Relaxed structures from a DFT study of an N vacancy near the interface of SiO2 on GaN(1-100)

They can include metastable forms and reference structures, such as a clean host or a free molecule. Learned potentials proposed many of the starting structures, and made any amorphous part.

A periodic cell (Ga160H8N159O140Si70, net moment 1 μB), relaxed in HSE06:
537
Lattice="12.7344 10.3688 0 -12.7344 10.3688 0 -0.7418 0.9081 25.2844" pbc="T T T"
N -1.844 4.695 0.424
N -1.841 15.058 0.444
Ga -1.84 2.721 0.603
N 4.509 4.933 0.632
Ga 1.386 8.061 0.607
N -1.865 9.883 0.643
N 1.468 10.046 0.602
N -11.253 10.051 0.613
Ga -1.833 13.09 0.611
N 4.574 15.215 0.634
Ga 1.398 18.425 0.61
Ga 1.367 2.813 0.707
N -5.021 4.604 0.702
N 1.374 4.761 0.687
Ga -1.796 7.931 0.658
Ga -4.973 7.978 0.687
Ga 7.736 8.004 0.688
N 10.854 9.876 0.658
Ga 1.406 13.167 0.692
N 1.397 15.121 0.678
Ga -1.815 18.285 0.661
Ga -8.16 8.075 0.833
Ga 4.555 8.071 0.802
N 4.625 10.024 0.829
Ga 4.594 13.253 0.804
N -5.078 14.863 0.765
N -4.975 9.93 0.895
N 7.702 9.978 0.903
N -8.057 10.051 0.906
Ga 7.731 13.058 0.943
Ga -8.195 13.383 0.995
Ga -5.079 12.941 1.131
Ga -0.213 0.236 1.506
Ga -0.268 5.429 1.484
Ga -0.205 10.612 1.501
Ga -0.254 15.788 1.482
N -0.244 2.184 1.591
Ga -3.394 5.349 1.551
Ga 6.141 5.438 1.65
Ga 2.929 5.521 1.613
N -3.379 7.295 1.634
N -0.183 7.38 1.595
N -0.216 12.558 1.583
Ga -3.425 15.69 1.553
Ga 2.97 15.856 1.599
N -3.407 17.65 1.629
N -0.183 17.744 1.584
Ga -6.562 5.418 1.657
N -6.558 7.362 1.692
N 6.159 7.379 1.685
N 2.914 7.453 1.669
Ga -3.349 10.562 1.738
Ga 9.347 10.572 1.726
Ga -9.74 10.657 1.72
Ga 2.991 10.657 1.693
N 9.398 12.517 1.733
N -9.815 12.598 1.711
N 2.985 12.607 1.686
N 2.929 17.803 1.676
Ga 6.153 10.633 1.836
N -3.296 12.498 1.762
N 6.113 12.574 1.834
Ga -6.462 10.628 1.877
Ga -0.234 2.82 3.428
N -3.386 4.766 3.424
N -0.236 4.784 3.359
N 2.958 4.816 3.441
Ga -0.202 8.009 3.43
N -0.203 9.972 3.378
Ga -6.64 13.196 3.388
Ga -0.224 13.189 3.422
N -3.385 15.131 3.431
N -0.228 15.153 3.357
N 2.972 15.181 3.437
Ga -0.204 18.371 3.424
N -0.206 20.336 3.38
Ga -3.366 2.813 3.527
Ga 2.946 2.858 3.521
Ga -9.794 8.02 3.51
Ga -6.566 7.98 3.532
Ga -3.38 7.96 3.473
Ga 2.942 8.034 3.505
Ga 6.16 7.997 3.523
Ga 9.344 7.955 3.464
N -3.376 9.916 3.539
N 9.351 9.918 3.526
N -9.772 9.975 3.516
N 2.968 9.989 3.502
Ga -3.36 13.18 3.542
Ga 2.968 13.224 3.505
N -6.581 15.17 3.482
N 6.154 15.166 3.497
N -6.571 9.928 3.632
N 6.15 9.948 3.61
Ga 6.151 13.216 3.609
Ga 1.344 5.432 4.35
Ga -1.79 15.783 4.349
Ga 1.351 15.794 4.344
N -1.779 2.172 4.419
N 1.344 2.202 4.394
Ga -4.964 5.411 4.396
Ga -1.792 5.415 4.354
Ga 4.549 5.435 4.392
N -8.192 7.382 4.425
N -4.964 7.354 4.427
N -1.773 7.364 4.394
N 1.357 7.383 4.415
N 4.539 7.384 4.42
N 7.76 7.358 4.422
Ga -11.386 10.615 4.38
Ga -1.766 10.587 4.39
Ga 1.355 10.62 4.375
Ga 10.96 10.583 4.383
N -1.767 12.543 4.425
N -8.184 12.554 4.404
N -5.005 12.566 4.398
N 1.359 12.576 4.383
Ga -4.972 15.776 4.387
Ga 4.548 15.806 4.404
N -1.778 17.733 4.386
N 1.354 17.745 4.414
Ga -8.19 10.603 4.454
Ga -4.957 10.608 4.458
Ga 4.543 10.617 4.458
Ga 7.771 10.589 4.454
N 7.773 12.55 4.452
N 4.538 12.572 4.459
Ga -1.795 2.824 6.242
Ga 1.359 2.833 6.226
N -4.972 4.779 6.237
N -1.798 4.781 6.205
N 1.36 4.79 6.197
N 4.558 4.788 6.228
Ga -1.777 8.005 6.237
N -11.368 9.969 6.218
N -1.779 9.958 6.229
N 1.369 9.973 6.215
N 10.951 9.957 6.225
Ga -8.163 13.203 6.234
Ga -4.989 13.199 6.232
Ga -1.793 13.197 6.243
Ga 1.363 13.202 6.221
N -4.975 15.151 6.229
N -1.796 15.153 6.202
N 1.365 15.158 6.196
N 4.56 15.162 6.242
Ga -1.78 18.371 6.231
Ga -8.186 8.013 6.267
Ga -4.972 8.008 6.259
Ga 1.372 8.016 6.252
Ga 4.546 8.013 6.262
Ga 7.758 8.002 6.256
N -8.186 9.964 6.272
N -4.97 9.961 6.276
N 4.546 9.965 6.273
N 7.759 9.956 6.277
Ga 4.553 13.208 6.276
Ga 7.767 13.193 6.274
Ga 1.37 18.383 6.251
Ga 2.953 5.427 7.132
N -9.771 12.563 7.124
N 2.951 12.562 7.148
Ga -6.571 15.791 7.143
Ga -3.38 15.784 7.149
Ga -0.217 15.792 7.148
Ga 2.951 15.798 7.139
N -0.216 2.187 7.16
Ga -3.378 5.417 7.157
Ga -0.218 5.424 7.151
N -6.584 7.375 7.166
N -3.367 7.369 7.158
N -0.197 7.376 7.205
N 2.954 7.381 7.199
N 6.146 7.373 7.164
Ga -9.784 10.607 7.157
Ga -6.581 10.603 7.157
Ga -3.369 10.605 7.156
Ga -0.204 10.602 7.16
Ga 2.949 10.607 7.162
Ga 6.151 10.602 7.161
Ga 9.363 10.598 7.157
N -6.574 12.559 7.15
N -3.392 12.562 7.162
N -0.214 12.558 7.16
N 6.162 12.56 7.165
N 9.356 12.556 7.186
Ga 6.166 15.792 7.152
N -3.369 17.737 7.155
N -0.2 17.744 7.203
N 2.953 17.751 7.2
Ga -0.208 20.969 7.159
Ga -0.223 2.832 8.983
N -3.38 4.78 8.999
N -0.221 4.79 8.993
N 2.955 4.791 8.964
Ga -6.59 8.012 9.004
Ga -3.362 8.013 8.987
Ga 6.143 8.011 9.002
N -9.778 9.968 8.986
N -6.588 9.962 8.979
N -3.379 9.97 8.987
N -0.203 9.962 8.992
N 2.956 9.967 8.99
N 6.145 9.962 8.983
N 9.355 9.967 8.989
Ga -9.768 13.201 8.952
Ga -6.569 13.206 8.977
Ga -3.396 13.2 9.006
Ga -0.222 13.202 8.983
Ga 2.96 13.202 8.969
Ga 6.166 13.205 8.992
Ga 9.344 13.199 9.022
N -3.38 15.15 8.992
N -6.565 15.159 8.984
N -0.22 15.159 8.992
N 2.955 15.161 8.971
N 6.171 15.159 8.992
Ga -3.363 18.38 8.984
N -0.205 20.33 8.991
Ga -0.179 8.013 9.057
Ga 2.957 8.021 9.054
Ga -0.18 18.381 9.056
Ga 2.956 18.391 9.055
N -1.799 2.197 9.941
N 1.376 2.176 9.852
Ga -4.965 5.403 9.934
Ga 4.559 5.437 9.868
Ga 1.373 5.451 9.905
N -4.969 7.356 9.858
N 7.765 7.356 9.856
Ga -11.354 10.578 9.931
Ga -8.183 10.59 9.9
Ga -4.996 10.621 9.867
Ga -1.787 10.607 9.906
Ga 1.38 10.578 9.935
Ga 4.551 10.59 9.905
Ga 7.739 10.62 9.871
Ga 10.947 10.605 9.908
N 1.37 12.544 9.862
N -8.167 12.551 9.855
N -4.995 12.577 9.939
N -1.804 12.568 9.933
N 4.566 12.551 9.865
N 7.741 12.576 9.95
Ga -4.966 15.771 9.927
Ga -1.806 15.778 9.948
Ga 1.371 15.821 9.907
Ga 4.558 15.806 9.873
N -1.781 17.733 9.95
Ga -1.805 5.41 9.952
N -8.184 7.388 9.976
N -1.78 7.364 9.95
N 4.55 7.387 9.976
N 1.403 7.396 10.077
N 1.401 17.766 10.077
Ga 1.381 2.868 11.631
Ga -4.961 8.032 11.641
Ga 7.774 8.032 11.639
Ga 1.378 13.238 11.638
N 1.364 4.831 11.714
N 4.562 4.8 11.669
N -8.202 9.956 11.719
N -5.012 9.976 11.665
N -1.785 9.952 11.72
N 4.533 9.956 11.724
N 7.723 9.976 11.668
N 10.95 9.951 11.722
Ga -8.18 13.213 11.653
Ga 4.555 13.212 11.664
N 1.362 15.201 11.716
N 4.562 15.169 11.676
Ga -1.791 2.846 11.778
N -4.946 4.773 11.794
N -1.828 4.794 11.805
Ga -8.159 8.021 11.841
Ga -1.776 8.003 11.771
Ga 4.577 8.021 11.841
N -11.348 9.931 11.755
N 1.386 9.93 11.758
Ga -5.019 13.2 11.799
Ga -1.794 13.215 11.771
Ga 7.716 13.2 11.811
N -4.945 15.142 11.788
N -1.828 15.164 11.801
Ga -1.775 18.372 11.771
Ga 1.413 8.01 12.013
Ga 1.412 18.38 12.013
N -9.78 12.594 12.511
N 2.952 12.594 12.517
N -0.159 2.146 12.609
Ga 2.988 5.408 12.65
N -6.484 7.33 12.604
N 6.252 7.329 12.602
N -3.414 7.42 12.644
Ga -3.409 10.58 12.584
Ga 9.326 10.579 12.587
N -3.398 12.513 12.63
N -0.164 12.515 12.611
N 9.339 12.512 12.637
Ga -6.586 15.742 12.641
Ga 6.148 15.743 12.648
N -3.413 17.79 12.643
Ga -0.21 5.367 12.746
Ga -6.599 10.543 12.654
Ga -0.202 10.544 12.688
Ga 6.135 10.542 12.66
Ga -9.771 10.613 12.709
Ga 2.962 10.612 12.714
N -6.641 12.506 12.706
N 6.093 12.506 12.719
Ga -0.213 15.737 12.746
Ga 2.985 15.777 12.653
Ga -0.2 20.914 12.687
Ga -3.394 5.439 12.811
Ga -3.393 15.81 12.806
N -0.241 7.322 12.904
N -0.24 17.692 12.908
N 3.104 7.365 13.101
N 3.103 17.736 13.1
H -3.373 12.784 13.613
H 9.366 12.782 13.62
O 2.894 4.442 14.149
Si 0.047 2.761 14.239
O -0.179 4.339 14.245
Si -6.361 7.965 14.248
Si 6.375 7.961 14.247
Si -3.518 8.18 14.248
O -6.639 9.534 14.175
O 6.097 9.53 14.178
O -3.572 9.772 14.18
O 9.161 9.771 14.182
H -9.845 10.28 14.191
H 2.886 10.277 14.197
Si 0.041 13.131 14.241
Si -9.831 13.227 14.153
Si 2.898 13.228 14.159
O -0.181 14.71 14.246
O -6.745 14.77 14.166
O 2.889 14.812 14.152
O 5.989 14.772 14.174
Si -3.517 18.548 14.248
O -0.231 9.613 14.261
Si -6.972 13.201 14.31
Si 5.759 13.204 14.323
O -0.227 19.984 14.261
Si -0.586 8.077 14.508
Si -0.585 18.449 14.513
O -3.295 5.043 14.592
O -3.282 15.429 14.589
O 1.517 2.299 14.774
O -8.453 12.715 14.806
O 1.511 12.668 14.777
O 4.277 12.718 14.813
O -7.523 7.079 14.938
O 5.215 7.071 14.935
Si 3.641 7.479 14.883
O -4.906 7.605 14.883
O 7.831 7.601 14.882
O -2.13 7.754 14.93
Si 3.635 17.852 14.88
O -2.129 18.126 14.931
O -1.072 1.933 15.054
O -1.08 12.309 15.057
O -6.047 12.522 15.411
O 6.678 12.528 15.431
O -9.044 8.916 15.677
O 3.704 8.912 15.68
O 2.854 6.451 15.843
O 0.159 7.393 15.756
O 2.849 16.823 15.839
O 0.157 17.775 15.769
Si -3.387 4.722 16.163
Si -3.392 15.103 16.157
O -4.841 4.143 16.532
O -4.851 14.524 16.498
Si -1.367 2.314 16.591
O -2.358 3.552 16.583
Si -1.374 12.696 16.593
O -2.369 13.931 16.583
Si -5.478 13.09 16.807
Si 7.257 13.079 16.829
O -4.502 11.879 17.163
O 8.229 11.858 17.166
O 0.028 2.743 17.267
O -3.125 5.883 17.253
Si -8.842 9.168 17.282
Si 3.905 9.166 17.285
O 0.017 13.138 17.267
O -3.147 16.255 17.263
Si 0.096 7.598 17.374
O -1.965 11.435 17.403
O 10.77 11.424 17.399
Si 0.09 17.962 17.389
Si 2.784 6.423 17.473
Si 2.783 16.792 17.47
O 0.405 9.171 17.577
O -9.951 10.292 17.641
O 2.802 10.3 17.634
O 0.386 19.534 17.619
O 1.244 6.598 17.928
O 1.244 16.964 17.932
O -9.109 7.716 17.96
O 3.627 7.715 17.961
O -7.456 9.637 17.997
O 5.288 9.628 18.014
O -6.482 13.349 18.026
O 6.261 13.325 18.058
O 3.412 5.107 18.161
O -1.254 7.3 18.185
Si -3.373 11.473 18.197
Si 9.364 11.462 18.198
O 3.415 15.476 18.152
O -1.257 17.643 18.197
Si -11.294 10 18.496
Si 1.446 10.007 18.468
Si -2.618 6.557 18.624
Si -2.628 16.914 18.637
Si 0.429 2.526 18.814
O -3.688 10.044 18.794
O 9.06 10.035 18.805
Si 0.429 12.9 18.808
O 0.818 11.359 19.031
O 1.628 3.498 19.138
O -3.794 7.535 19.131
O -11.911 11.359 19.062
O 1.641 13.856 19.128
O -3.793 17.899 19.157
Si 3.097 4.038 19.345
O -3.314 12.619 19.337
O 9.417 12.613 19.333
O -8.607 13.176 19.364
O 4.145 13.218 19.421
Si 3.095 14.428 19.352
Si 5.727 12.95 19.524
Si -7.018 12.952 19.485
Si -7.095 9.878 19.586
Si 5.634 9.862 19.609
O 1.845 9.047 19.676
O 1.854 19.411 19.703
O -0.79 2.951 19.759
Si -4.172 8.926 19.832
O -6.678 11.419 19.804
O 6.02 11.408 19.846
O -0.78 13.316 19.77
O -2.305 5.629 19.938
Si 8.572 8.926 19.852
O -2.322 15.977 19.947
O -5.785 9.016 20.034
O 6.959 9.022 20.056
Si -2.14 2.411 20.433
Si -2.133 12.773 20.436
O -8.403 9.613 20.522
O 4.325 9.559 20.533
O -6.375 13.828 20.69
O 6.405 13.808 20.725
O 3.158 4.678 20.817
Si 2.918 8.788 20.831
O 3.102 15.107 20.807
O 3.293 7.238 20.88
Si -9.79 8.824 20.853
O 3.351 17.656 20.933
O -1.832 11.292 20.969
O 10.9 11.309 20.984
O -4.57 5.352 21.166
O -3.303 9.115 21.203
O 9.451 9.12 21.217
O -4.583 15.697 21.188
O 5.476 16.196 21.235
Si -2.971 5.101 21.326
O 5.481 5.86 21.253
Si -2.983 15.451 21.339
O -2.648 3.519 21.481
Si 3.877 5.913 21.525
O -2.645 13.872 21.493
Si -6.064 15.161 21.542
Si 6.693 15.168 21.543
Si 3.881 16.291 21.537
O -0.669 8.996 21.781
Si -2.014 9.919 21.793
O -0.636 19.402 21.781
Si -1.998 20.3 21.804
O 2.066 9.152 22.143
O -10.628 9.207 22.171
O -2.384 5.771 22.713
O -2.407 16.131 22.725
Si 0.59 9.298 22.793
Si 0.618 19.698 22.801
O 3.463 5.845 23.099
O -12.353 10.914 23.133
O 0.323 10.882 23.122
O 3.477 16.2 23.114
O -6.079 14.963 23.158
O 6.702 15.045 23.166
O -2.207 10.417 23.312
O 10.56 10.426 23.327
O 8.225 11.029 23.834
O -4.509 11.092 23.809
O 2.637 11.277 23.849
O 5.436 11.081 23.893
O -7.293 11.152 23.931
O -10.049 11.444 23.923
O -4.461 6.594 23.955
O -4.499 16.845 24.026
Si -2.856 6.458 24.112
O -7.098 6.814 24.138
Si -2.887 16.798 24.131
O 5.637 6.735 24.184
O 0.563 8.441 24.157
O 0.561 18.827 24.155
Si -5.833 5.845 24.256
Si -2.971 11.41 24.289
Si 9.755 11.392 24.3
Si -11.619 11.715 24.294
Si 1.104 11.669 24.265
Si -5.872 16.08 24.302
O -2.642 2.586 24.381
O 0.744 2.893 24.383
Si 4.031 6.659 24.363
O -2.291 7.913 24.384
O -2.613 12.967 24.378
O 0.795 13.23 24.372
Si 4.045 17.011 24.379
O -2.361 18.274 24.376
O -9.226 8.13 24.543
O 3.546 8.167 24.484
H -5.68 8.708 24.454
H 7.036 8.704 24.458
Si 6.873 11.533 24.547
Si 4.04 11.681 24.505
O 4.09 13.274 24.548
Si -5.84 11.556 24.574
Si -8.646 11.762 24.619
O 6.974 13.104 24.664
O -5.74 13.122 24.785
O -8.484 13.339 24.824
H 0.666 5.999 25.005
H 0.683 16.364 24.997
